Relaxed structures from a DFT study of Mg on Al's site in LaAlO3 (R-3c)

They can include metastable forms and reference structures, such as a clean host or a free molecule. Learned potentials proposed many of the starting structures, and made any amorphous part.

A periodic cell (Al31La32MgO96, charge +1, net moment 2 μB), relaxed in HSE06:
160
Lattice="0 0 -13.0697 0 -12.3752 4.3566 -10.7172 6.1876 4.3566" pbc="T T T"
Al -2.665 -1.542 -10.885
O -1.232 -7.129 -9.79
La -2.67 -4.65 -9.789
O -0.172 -4.66 -9.773
O -3.879 -2.493 -9.776
O -1.222 -2.171 -9.833
O -2.841 -0.009 -9.789
La -0.016 -0.016 -9.814
La -8.037 4.639 -9.801
Al -2.674 -7.719 -8.694
Al -5.341 -3.1 -8.701
Al -2.694 1.539 -8.717
La -2.679 -10.82 -7.619
O -4.105 -8.328 -7.614
La -5.36 -6.187 -7.62
O -2.524 -6.159 -7.632
O -4.127 -4.023 -7.592
O -1.439 -3.694 -7.633
O -5.176 -1.554 -7.61
La -2.681 -1.543 -7.62
O -6.806 0.605 -7.632
O -1.438 0.64 -7.604
O -4.124 0.926 -7.637
O -9.49 0.956 -7.611
O -7.862 3.093 -7.629
La -5.371 3.082 -7.623
O -9.491 5.268 -7.605
O -1.416 -8.578 -7.512
Al -5.355 -9.278 -6.536
Al -8.038 -4.641 -6.533
Al -2.684 -4.629 -6.53
Al -5.362 -0.008 -6.543
Al -0.008 -0.014 -6.524
Al -8.041 4.634 -6.543
O -3.922 -9.911 -5.466
O -6.594 -5.261 -5.457
O -1.242 -5.266 -5.482
La -5.363 -3.083 -5.46
O -1.244 -0.961 -5.45
O -9.282 -0.635 -5.471
O -3.922 -0.624 -5.457
La -8.038 1.541 -5.461
O -1.243 -10.216 -5.436
O -5.506 -7.739 -5.431
La -2.74 -7.729 -5.422
O -0.114 -7.745 -5.37
O -9.266 -5.574 -5.425
O -3.927 -5.549 -5.385
O -8.207 -3.104 -5.431
O -2.853 -3.101 -5.439
O -6.605 -0.932 -5.442
O -5.525 1.54 -5.446
La -2.704 1.536 -5.432
O -9.275 3.704 -5.444
Al -0.051 -6.108 -4.366
Al -2.676 -1.555 -4.363
Al -8.04 -1.546 -4.366
Al -10.714 3.101 -4.361
Al -5.361 3.091 -4.357
Al -5.383 -6.19 -4.336
O -2.539 -9.268 -3.284
O -6.826 -6.811 -3.294
O -1.491 -6.769 -3.293
O -10.576 -4.624 -3.306
La -8.057 -4.645 -3.304
O -1.436 -2.484 -3.256
O -9.478 -2.154 -3.264
O -4.112 -2.178 -3.292
La -10.708 0.026 -3.303
O -7.881 0.01 -3.287
La -5.359 0.014 -3.278
O -2.509 0.003 -3.284
La -0.005 -0.009 -3.268
O -9.472 2.192 -3.256
O -6.799 2.479 -3.299
La -8.036 4.611 -3.262
O -10.545 4.661 -3.288
La -0.079 -9.355 -3.222
O -4.153 -7.107 -3.224
O -5.27 -4.646 -3.184
La -2.712 -4.622 -3.249
O -6.799 -2.465 -3.242
O -4.114 2.177 -3.238
Al -2.696 -7.728 -2.175
Al -10.697 -3.139 -2.185
Al -5.333 -3.048 -2.183
Al -8.034 1.558 -2.189
O -6.575 0.942 -1.156
O -0.224 -10.879 -1.051
O -3.929 -8.66 -1.072
O -6.593 -8.354 -1.111
O -1.255 -8.367 -1.12
O -8.204 -6.2 -1.099
La -5.342 -6.229 -1.06
O -2.856 -6.195 -1.069
La -0.032 -6.181 -1.06
O -1.249 -4.028 -1.078
O -9.29 -3.758 -1.129
O -3.926 -3.713 -1.101
La -8.015 -1.512 -1.13
O -5.503 -1.54 -1.099
La -2.669 -1.536 -1.088
O -0.18 -1.544 -1.091
O -9.29 0.645 -1.096
O -3.901 0.614 -1.08
La -10.704 3.105 -1.099
O -8.189 3.098 -1.09
O -6.627 -3.966 -1.007
Al -0.009 -9.306 -0.009
Al -8.085 -4.728 -0.011
Al -2.682 -4.639 0.005
Al -5.348 0.022 -0.018
Al -0.006 -0.002 -0.01
Al -8.035 4.639 0.001
O -7.725 -3.158 0.883
O -9.593 -1.037 0.892
O -6.771 -0.525 1.012
O -1.445 -9.878 1.094
O -5.181 -7.74 1.089
La -2.682 -7.738 1.099
O -6.806 -5.621 1.093
O -1.437 -5.566 1.106
O -4.118 -5.261 1.081
O -9.476 -5.238 1.111
La -5.274 -3.077 1.141
O -2.521 -3.086 1.081
La -0.002 -3.087 1.086
O -4.108 -0.908 1.118
O -1.44 -0.608 1.079
O -10.527 1.531 1.11
La -8.008 1.572 1.089
O -5.165 1.589 1.054
O -6.793 3.732 1.113
O -9.477 4.019 1.071
Al -2.669 -10.831 2.186
Al -5.358 -6.199 2.182
Mg -8.011 -1.55 2.154
Al -10.716 3.096 2.182
O -1.229 -11.462 3.232
O -3.909 -6.829 3.246
O -9.323 -2.605 3.215
La -5.344 -9.275 3.269
O -2.811 -9.299 3.328
O -6.591 -7.118 3.291
O -9.279 -6.821 3.251
La -8.014 -4.676 3.297
O -5.51 -4.663 3.278
O -6.517 -2.198 3.27
La -5.365 -0.007 3.253
O -8.313 0.059 3.265
O -6.603 2.158 3.262
O -9.292 2.521 3.273
Al -8.062 1.556 4.348
O -7.875 -6.177 5.434
O -6.801 -3.715 5.44
La -8.037 -1.553 5.406
O -10.533 -1.536 5.404
O -9.486 -4.022 5.475
Al -10.712 -0.001 6.532
La -10.712 -3.096 7.605

A periodic cell (Al31La32MgO96, net moment 1 μB), relaxed in HSE06:
160
Lattice="0 0 -13.0697 0 -12.3752 4.3566 -10.7172 6.1876 4.3566" pbc="T T T"
O -1.434 -0.601 -11.975
Al -0.003 -6.187 -10.884
Al -2.678 -1.547 -10.889
O -1.245 -7.134 -9.795
O -0.191 -4.658 -9.772
O -3.896 -2.493 -9.791
O -1.236 -2.167 -9.816
O -2.86 -0.006 -9.788
Al -2.675 -7.716 -8.693
Al -5.345 -3.094 -8.7
Al -0.002 -3.091 -8.715
Al -2.685 1.542 -8.711
La -2.675 -10.825 -7.614
O -4.097 -8.319 -7.598
O -2.493 -6.157 -7.645
O -4.118 -4.027 -7.612
O -6.797 -3.706 -7.61
O -1.434 -3.689 -7.616
O -5.147 -1.55 -7.599
La -2.68 -1.545 -7.622
O -6.797 0.602 -7.646
O -1.432 0.63 -7.611
O -4.113 0.938 -7.617
O -9.481 0.957 -7.597
O -7.842 3.097 -7.627
La -5.366 3.087 -7.62
O -9.477 5.259 -7.619
O -1.408 -8.592 -7.524
Al -5.353 -9.275 -6.535
Al -2.684 -4.636 -6.538
Al -5.361 -0.007 -6.538
Al -0.006 -0.018 -6.525
Al -8.04 4.639 -6.536
O -3.923 -9.902 -5.451
O -6.604 -5.268 -5.457
O -1.245 -5.259 -5.47
La -5.367 -3.087 -5.451
O -1.254 -0.961 -5.458
O -6.616 -0.932 -5.456
La -8.037 1.543 -5.453
O -9.287 3.697 -5.456
O -1.238 -10.223 -5.442
La -8.035 -7.727 -5.444
O -5.528 -7.745 -5.426
La -2.724 -7.735 -5.419
O -0.121 -7.744 -5.359
O -9.279 -5.585 -5.44
O -3.922 -5.591 -5.448
O -8.221 -3.103 -5.427
O -2.873 -3.108 -5.433
O -9.293 -0.625 -5.445
O -3.93 -0.615 -5.435
O -5.544 1.539 -5.442
La -2.7 1.539 -5.432
La -10.716 6.173 -5.444
Al -5.365 -6.186 -4.355
Al -0.048 -6.103 -4.363
Al -2.679 -1.553 -4.356
Al -8.038 -1.545 -4.359
Al -5.363 3.095 -4.356
O -2.507 -9.268 -3.283
O -6.801 -6.79 -3.268
O -1.48 -6.757 -3.274
O -10.547 -4.628 -3.292
La -8.029 -4.64 -3.272
O -5.176 -4.628 -3.295
La -2.706 -4.621 -3.256
O -6.784 -2.462 -3.267
O -1.425 -2.485 -3.27
O -4.102 -2.16 -3.26
La -10.703 0.022 -3.296
O -7.86 0.011 -3.282
La -5.36 -0.001 -3.269
O -2.489 0.006 -3.278
O -9.467 2.179 -3.268
O -6.795 2.492 -3.281
O -10.539 4.645 -3.279
La -8.036 4.638 -3.269
La -0.025 -9.363 -3.211
O -4.133 -7.116 -3.248
O -9.47 -2.15 -3.247
O -4.112 2.172 -3.245
Al -2.693 -7.73 -2.174
Al -10.691 -3.136 -2.179
Al -5.356 -3.097 -2.184
Al -2.672 1.544 -2.167
Al -8.033 1.554 -2.184
O -0.219 -10.868 -1.056
O -3.935 -8.68 -1.091
O -6.605 -8.35 -1.097
O -1.272 -8.362 -1.096
O -8.231 -6.204 -1.082
La -5.361 -6.192 -1.084
O -2.87 -6.201 -1.061
La -0.034 -6.19 -1.056
O -6.603 -4.056 -1.133
O -1.255 -4.034 -1.092
O -9.286 -3.733 -1.107
O -3.929 -3.725 -1.1
La -8.004 -1.551 -1.089
O -5.525 -1.558 -1.089
La -2.686 -1.55 -1.084
O -0.202 -1.541 -1.088
O -9.29 0.633 -1.102
O -3.911 0.603 -1.09
O -6.579 0.948 -1.136
La -10.702 3.11 -1.098
O -8.208 3.097 -1.085
Al -0.02 -9.295 0.014
Al -8.029 -4.66 -0.014
Al -2.689 -4.637 0.006
Al -5.348 0.017 -0.013
Al -0.003 0 -0.004
O -9.592 -1.007 0.91
O -7.812 -3.173 1.031
O -6.766 -0.536 1.027
O -1.445 -9.878 1.106
O -5.166 -7.735 1.085
La -2.687 -7.732 1.096
O -6.779 -5.606 1.075
O -1.433 -5.564 1.099
O -9.475 -5.271 1.101
O -4.11 -5.244 1.102
La -5.376 -3.088 1.1
O -2.497 -3.081 1.074
La -0.005 -3.086 1.087
O -4.11 -0.918 1.104
O -10.51 1.542 1.107
La -8.006 1.568 1.091
O -5.151 1.587 1.06
O -6.782 3.73 1.096
O -9.467 4.029 1.09
La -10.716 6.182 1.095
Al -5.358 -6.191 2.178
Mg -8.027 -1.571 2.17
Al -10.716 3.1 2.185
O -6.608 2.158 3.25
O -1.238 -11.446 3.257
La -5.35 -9.272 3.266
O -2.834 -9.297 3.329
O -6.604 -7.122 3.266
O -9.291 -6.816 3.264
O -3.924 -6.82 3.261
O -5.539 -4.654 3.278
La -8.035 -4.628 3.254
La -2.686 -4.639 3.269
O -9.36 -2.547 3.282
O -6.533 -2.166 3.322
La -5.369 -0.015 3.255
O -8.324 0.076 3.255
O -9.299 2.534 3.292
Al -8.06 1.562 4.348
Al -8.036 -7.727 4.354
O -7.864 -6.178 5.434
La -5.369 -6.18 5.442
La -8.045 -1.553 5.409
O -10.546 -1.533 5.44
O -9.491 -4.024 5.481
Al -8.042 -4.642 6.537
La -10.709 -3.094 7.617

A periodic cell (Al31La32MgO96, charge -1), relaxed in HSE06:
160
Lattice="0 0 -13.0697 0 -12.3752 4.3566 -10.7172 6.1876 4.3566" pbc="T T T"
La -2.676 1.546 -11.979
Al -0.001 -6.184 -10.887
Al -2.675 -1.548 -10.889
O -0.197 -4.646 -9.786
O -3.886 -2.494 -9.783
O -1.23 -2.153 -9.811
O -2.866 0 -9.801
O -6.598 2.167 -9.803
Al -5.342 -3.098 -8.701
Al -0.001 -3.094 -8.712
Al -2.68 1.547 -8.713
Al -8.044 1.564 -8.701
O -1.437 -8.68 -7.636
O -4.112 -8.328 -7.618
O -2.483 -6.186 -7.625
O -4.117 -4.043 -7.617
O -1.441 -3.696 -7.624
O -5.148 -1.556 -7.589
La -2.677 -1.544 -7.623
O -6.785 0.614 -7.614
O -1.437 0.608 -7.624
O -4.11 0.935 -7.621
O -9.477 0.964 -7.589
O -7.839 3.1 -7.621
La -5.356 3.087 -7.626
O -9.478 5.244 -7.621
Al -5.356 -9.277 -6.536
Al -0.004 -9.28 -6.538
Al -8.041 -4.643 -6.531
Al -2.68 -4.641 -6.534
Al -5.356 -0.001 -6.531
Al -0.004 -0.004 -6.532
Al -8.039 4.641 -6.534
O -0.212 -7.725 -5.479
O -1.243 -5.238 -5.451
O -1.248 -0.953 -5.451
La -0.004 -12.369 -5.442
O -1.25 -10.216 -5.448
O -3.924 -9.889 -5.445
La -8.035 -7.732 -5.446
O -5.546 -7.733 -5.443
La -2.683 -7.737 -5.446
O -9.275 -5.584 -5.43
O -3.919 -5.585 -5.445
O -6.601 -5.256 -5.45
La -10.712 -3.09 -5.446
O -8.219 -3.097 -5.439
La -5.366 -3.091 -5.446
O -2.877 -3.096 -5.443
O -6.605 -0.931 -5.44
O -9.288 -0.616 -5.444
O -3.923 -0.602 -5.433
La -8.038 1.539 -5.446
O -5.545 1.55 -5.445
La -2.684 1.548 -5.446
O -9.277 3.695 -5.444
Al -5.36 -6.187 -4.357
Al -0.019 -6.183 -4.368
Al -8.039 -1.547 -4.356
Al -2.681 -1.547 -4.356
Al -5.36 3.093 -4.357
O -2.495 -9.282 -3.268
O -4.131 -7.128 -3.258
O -6.8 -6.788 -3.268
O -1.474 -6.787 -3.286
O -10.533 -4.644 -3.267
La -8.04 -4.633 -3.266
O -5.164 -4.636 -3.283
La -2.682 -4.636 -3.266
O -6.79 -2.478 -3.268
O -1.438 -2.48 -3.266
O -9.473 -2.163 -3.272
O -4.111 -2.156 -3.266
La -10.711 -0.003 -3.266
O -7.858 0.003 -3.273
La -5.366 -0.004 -3.266
O -2.484 0.002 -3.268
La 0 -0.004 -3.266
O -4.12 2.149 -3.265
O -9.477 2.162 -3.263
O -6.803 2.49 -3.283
O -10.532 4.639 -3.27
La -8.042 4.638 -3.266
Al -2.685 -7.734 -2.18
Al -5.359 -3.097 -2.182
Al -0.003 -3.089 -2.176
Al -8.036 1.549 -2.182
Al -2.68 1.547 -2.178
O -0.215 -10.857 -1.069
O -3.927 -8.672 -1.086
O -6.6 -8.338 -1.092
O -1.257 -8.346 -1.093
O -8.239 -6.194 -1.091
La -5.355 -6.189 -1.089
O -2.87 -6.19 -1.084
O -6.6 -4.058 -1.123
O -1.247 -4.03 -1.088
O -9.292 -3.708 -1.098
O -3.924 -3.711 -1.095
O -5.54 -1.555 -1.094
La -2.684 -1.553 -1.086
La -8.038 -1.547 -1.051
O -0.2 -1.537 -1.094
O -9.28 0.619 -1.094
O -3.913 0.601 -1.091
O -6.582 0.952 -1.127
La -10.711 3.093 -1.086
O -8.221 3.096 -1.091
Al -0.014 -9.294 0.012
Al -8.034 -4.658 -0.011
Al -2.68 -4.641 0
Al -5.347 0.013 -0.011
Al -0.001 0 0.001
Al -8.039 4.641 0
O -7.821 -3.169 1.038
O -9.556 -0.924 1.042
O -6.744 -0.544 1.038
O -1.447 -9.882 1.092
O -5.161 -7.744 1.095
La -2.676 -7.728 1.087
O -6.784 -5.614 1.074
O -1.437 -5.571 1.096
O -9.48 -5.26 1.091
O -4.114 -5.251 1.089
La -10.7 -3.081 1.103
La -5.38 -3.085 1.103
O -2.49 -3.092 1.085
La -0.005 -3.092 1.09
O -4.104 -0.936 1.094
O -1.434 -0.609 1.087
La -8.037 1.525 1.103
O -10.537 1.558 1.09
O -5.145 1.576 1.07
O -6.795 3.707 1.093
O -9.477 4.034 1.086
Al -5.358 -6.193 2.177
Mg -8.039 -1.547 2.179
O -1.24 -11.43 3.266
La -5.36 -9.278 3.267
O -2.876 -9.283 3.269
O -6.601 -7.127 3.272
O -1.249 -7.125 3.267
O -9.283 -6.801 3.265
O -3.922 -6.801 3.267
O -5.54 -4.652 3.268
La -8.041 -4.619 3.255
La -2.679 -4.645 3.267
O -9.334 -2.55 3.319
O -6.521 -2.17 3.315
La -10.698 -0.009 3.255
La -5.377 -0.013 3.255
O -8.257 0.076 3.32
O -9.293 2.52 3.283
Al -2.68 -7.735 4.357
O -7.856 -6.19 5.448
La -5.367 -6.187 5.443
La -8.039 -1.547 5.409
O -9.496 -4.045 5.485
O -6.798 -3.712 5.452
O -10.538 -1.539 5.451

A periodic cell (Al31La32MgO96, charge +1, net moment 2 μB), relaxed in DD-r2SCAN (22.6% exact exchange):
160
Lattice="0 0 -13.0462 0 -12.3347 4.3487 -10.6821 6.1673 4.3487" pbc="T T T"
Al -2.655 -1.538 -10.868
O -1.245 -7.075 -9.776
La -2.661 -4.635 -9.776
O -0.134 -4.644 -9.761
O -3.886 -2.454 -9.765
O -1.238 -2.195 -9.813
O -2.795 -0.008 -9.775
La -0.017 -0.018 -9.798
Al -2.662 -7.696 -8.681
Al -5.322 -3.091 -8.688
Al -2.685 1.534 -8.704
La -2.67 -10.787 -7.608
O -4.071 -8.336 -7.603
La -5.339 -6.167 -7.609
O -2.552 -6.14 -7.621
O -4.09 -3.976 -7.583
O -1.411 -3.716 -7.619
O -5.193 -1.548 -7.603
La -2.672 -1.541 -7.61
O -6.764 0.633 -7.622
O -1.415 0.664 -7.595
O -9.438 0.92 -7.601
O -4.09 0.893 -7.624
O -7.87 3.082 -7.618
La -5.353 3.071 -7.612
O -9.437 5.283 -7.597
O -1.386 -8.518 -7.503
Al -2.674 -4.615 -6.521
Al -5.343 -0.009 -6.534
Al -0.006 -0.014 -6.514
Al -8.013 4.617 -6.533
O -3.928 -9.91 -5.456
O -1.259 -5.284 -5.472
La -5.344 -3.076 -5.45
O -9.269 -0.665 -5.463
La -8.01 1.536 -5.454
O -1.258 -10.148 -5.43
O -5.452 -7.713 -5.425
La -2.729 -7.705 -5.417
O -0.072 -7.716 -5.356
O -9.256 -5.526 -5.421
O -3.934 -5.501 -5.383
O -6.592 -5.276 -5.446
O -8.144 -3.095 -5.423
O -2.804 -3.093 -5.431
O -6.6 -0.901 -5.437
O -1.256 -0.928 -5.443
O -3.926 -0.654 -5.449
O -5.472 1.533 -5.438
La -2.692 1.53 -5.427
O -9.263 3.724 -5.44
Al -0.051 -6.087 -4.361
Al -2.665 -1.551 -4.358
Al -8.012 -1.542 -4.362
Al -10.677 3.091 -4.356
Al -5.341 3.08 -4.351
Al -5.363 -6.169 -4.33
O -2.56 -9.239 -3.279
O -6.779 -6.821 -3.287
O -1.462 -6.779 -3.283
O -10.575 -4.61 -3.303
La -8.029 -4.633 -3.299
O -1.41 -2.447 -3.254
O -9.425 -2.179 -3.257
O -4.077 -2.204 -3.287
La -10.672 0.027 -3.301
O -7.888 0.011 -3.285
La -5.336 0.014 -3.276
O -2.534 0.001 -3.28
La -0.002 -0.009 -3.264
O -9.419 2.215 -3.257
O -6.755 2.441 -3.291
O -10.541 4.645 -3.284
La -8.005 4.596 -3.257
La -0.077 -9.323 -3.221
O -4.116 -7.052 -3.224
O -5.286 -4.629 -3.183
La -2.699 -4.611 -3.246
O -6.755 -2.426 -3.238
O -4.078 2.199 -3.237
Al -2.686 -7.704 -2.173
Al -10.661 -3.131 -2.185
Al -5.312 -3.04 -2.182
Al -8.006 1.554 -2.188
O -6.575 0.904 -1.152
O -0.186 -10.844 -1.052
O -3.934 -8.604 -1.076
O -6.59 -8.359 -1.108
O -1.27 -8.371 -1.116
O -8.138 -6.181 -1.098
La -5.325 -6.208 -1.062
O -2.813 -6.176 -1.069
La -0.028 -6.165 -1.063
O -1.262 -3.988 -1.082
O -9.281 -3.781 -1.128
O -3.934 -3.735 -1.099
La -7.98 -1.5 -1.136
O -5.445 -1.536 -1.101
La -2.658 -1.531 -1.088
O -0.143 -1.541 -1.09
O -3.907 0.644 -1.083
O -9.279 0.675 -1.099
La -10.669 3.096 -1.099
O -8.126 3.087 -1.09
O -6.63 -3.919 -0.999
Al -0.007 -9.276 -0.012
Al -8.058 -4.716 -0.015
Al -2.672 -4.626 0.002
Al -5.327 0.019 -0.02
Al -0.005 -0.003 -0.013
Al -8.006 4.623 -0.001
O -7.732 -3.146 0.877
O -9.539 -1.011 0.88
O -6.727 -0.56 1.009
O -1.418 -9.878 1.091
O -5.197 -7.715 1.084
La -2.671 -7.715 1.094
O -6.765 -5.57 1.092
O -1.412 -5.519 1.1
O -4.085 -5.272 1.081
O -9.427 -5.247 1.108
La -5.258 -3.067 1.135
O -2.542 -3.077 1.076
La 0.001 -3.08 1.081
O -4.072 -0.877 1.109
O -1.414 -0.638 1.077
O -10.523 1.525 1.105
La -7.977 1.565 1.083
O -5.183 1.58 1.052
O -6.752 3.746 1.108
O -9.426 3.977 1.069
Mg -7.983 -1.546 2.146
Al -2.658 -10.796 2.179
Al -5.338 -6.179 2.176
Al -10.678 3.085 2.176
O -1.245 -11.458 3.227
O -9.264 -6.829 3.243
O -3.913 -6.839 3.239
O -9.31 -2.564 3.203
La -5.351 -0.009 3.245
O -2.765 -9.268 3.317
La -5.326 -9.245 3.26
O -6.585 -7.067 3.282
La -7.986 -4.657 3.289
O -5.455 -4.65 3.272
O -6.519 -2.226 3.265
O -8.248 0.059 3.252
O -6.597 2.182 3.254
O -9.277 2.48 3.265
La -8.011 4.622 3.26
Al -8.033 1.55 4.337
O -7.881 -6.158 5.422
O -6.756 -3.735 5.433
O -10.531 -1.532 5.393
La -8.008 -1.549 5.392
O -9.432 -3.978 5.459
Al -5.335 -9.249 6.52
Al -8.01 -4.627 6.524
Al -10.675 -0.002 6.517
La -10.676 -3.085 7.59

A periodic cell (Al31La32MgO96, net moment 1 μB), relaxed in DD-r2SCAN (22.6% exact exchange):
160
Lattice="0 0 -13.0462 0 -12.3347 4.3487 -10.6821 6.1673 4.3487" pbc="T T T"
O -1.408 -0.634 -11.954
Al -0.003 -6.169 -10.866
O -1.259 -7.078 -9.778
O -0.157 -4.64 -9.763
O -3.905 -2.455 -9.78
O -1.254 -2.189 -9.794
O -2.819 -0.004 -9.778
Al -2.665 -7.694 -8.679
Al -5.327 -3.086 -8.686
Al -0.001 -3.083 -8.702
Al -2.677 1.536 -8.698
La -2.667 -10.793 -7.603
O -4.065 -8.329 -7.589
O -2.52 -6.144 -7.627
O -4.082 -3.987 -7.606
O -6.752 -3.728 -7.596
O -1.408 -3.715 -7.604
O -5.163 -1.548 -7.587
La -2.672 -1.543 -7.612
O -6.756 0.624 -7.639
O -1.41 0.65 -7.605
O -9.431 0.916 -7.589
O -4.081 0.902 -7.606
O -7.849 3.082 -7.611
La -5.348 3.075 -7.609
O -9.425 5.268 -7.614
O -1.381 -8.539 -7.518
Al -5.335 -9.247 -6.525
Al -2.675 -4.624 -6.529
Al -5.344 -0.008 -6.529
Al -0.006 -0.02 -6.517
Al -8.013 4.621 -6.527
O -1.263 -5.274 -5.457
O -1.252 -10.156 -5.434
O -3.928 -9.897 -5.439
O -5.478 -7.717 -5.425
La -2.714 -7.711 -5.414
O -3.929 -5.541 -5.44
O -6.603 -5.279 -5.442
O -8.164 -3.091 -5.423
La -5.348 -3.08 -5.443
O -2.829 -3.096 -5.431
O -6.612 -0.9 -5.45
O -1.268 -0.926 -5.449
O -9.281 -0.651 -5.433
O -3.935 -0.642 -5.425
La -8.011 1.538 -5.446
O -5.495 1.535 -5.439
La -2.69 1.534 -5.427
O -9.277 3.717 -5.449
La -10.681 6.151 -5.436
O -0.082 -7.715 -5.342
Al -0.051 -6.083 -4.359
Al -2.669 -1.55 -4.351
Al -8.012 -1.541 -4.354
Al -5.345 3.083 -4.351
Al -5.347 -6.168 -4.349
O -2.528 -9.243 -3.274
O -4.099 -7.068 -3.25
O -6.758 -6.803 -3.263
O -1.452 -6.768 -3.265
O -10.545 -4.618 -3.284
La -8.002 -4.63 -3.268
O -5.191 -4.62 -3.284
La -2.696 -4.611 -3.251
O -1.401 -2.454 -3.271
O -6.742 -2.43 -3.268
O -4.07 -2.188 -3.258
La -10.668 0.021 -3.291
O -7.866 0.006 -3.274
La -5.34 -0.002 -3.268
O -2.513 0 -3.269
O -9.414 2.198 -3.271
O -6.752 2.449 -3.275
O -10.536 4.624 -3.27
La -8.008 4.621 -3.265
La -0.021 -9.332 -3.209
O -9.419 -2.176 -3.241
O -4.077 2.19 -3.248
Al -2.684 -7.707 -2.172
Al -10.656 -3.128 -2.177
Al -5.336 -3.089 -2.183
Al -8.007 1.548 -2.183
Al -2.663 1.537 -2.166
O -0.183 -10.83 -1.063
O -3.943 -8.622 -1.094
O -6.604 -8.353 -1.092
O -1.289 -8.364 -1.088
O -8.169 -6.182 -1.088
La -5.344 -6.173 -1.084
O -2.832 -6.179 -1.065
La -0.031 -6.174 -1.056
O -6.599 -4.008 -1.129
O -1.268 -3.993 -1.094
O -9.275 -3.752 -1.105
O -3.934 -3.74 -1.095
O -5.472 -1.55 -1.097
La -7.97 -1.549 -1.095
La -2.676 -1.545 -1.085
O -0.169 -1.536 -1.092
O -3.918 0.635 -1.092
O -9.281 0.665 -1.105
O -6.58 0.915 -1.128
La -10.668 3.099 -1.098
O -8.149 3.089 -1.09
Al -0.02 -9.265 0.012
Al -8.005 -4.646 -0.016
Al -2.68 -4.624 0.004
Al -5.329 0.014 -0.016
Al -0.003 -0.003 -0.007
O -9.539 -0.981 0.897
O -7.826 -3.167 1.032
O -6.724 -0.575 1.022
O -1.419 -9.883 1.103
O -5.182 -7.714 1.084
La -2.678 -7.71 1.092
O -6.739 -5.56 1.068
O -1.41 -5.522 1.09
O -9.427 -5.288 1.095
O -4.079 -5.26 1.099
La -5.361 -3.079 1.096
O -2.519 -3.076 1.074
La -0.005 -3.079 1.083
O -4.074 -0.89 1.092
O -10.504 1.531 1.107
La -7.977 1.56 1.084
O -5.168 1.574 1.062
O -6.741 3.74 1.086
O -9.417 3.983 1.086
La -10.68 6.161 1.09
Al -5.341 -6.172 2.172
Mg -8.001 -1.57 2.164
Al -2.669 -1.544 2.174
Al -10.68 3.087 2.179
La -8.009 -4.61 3.247
La -5.355 -0.018 3.246
O -8.262 0.078 3.237
O -6.604 2.183 3.244
O -1.255 -11.439 3.255
O -2.792 -9.264 3.313
La -5.333 -9.243 3.257
O -6.601 -7.069 3.257
O -9.278 -6.822 3.26
O -3.93 -6.826 3.257
O -5.489 -4.639 3.267
La -2.678 -4.625 3.26
O -9.35 -2.5 3.275
O -6.535 -2.191 3.319
O -9.287 2.497 3.288
Al -8.01 -7.703 4.344
Al -8.033 1.554 4.337
O -7.868 -6.163 5.427
La -5.349 -6.162 5.43
La -8.019 -1.55 5.397
O -10.546 -1.535 5.436
O -9.437 -3.986 5.46
Al -8.015 -4.628 6.523
La -8.011 -7.704 7.609
O -9.269 -5.536 7.611
La -10.676 -3.085 7.603
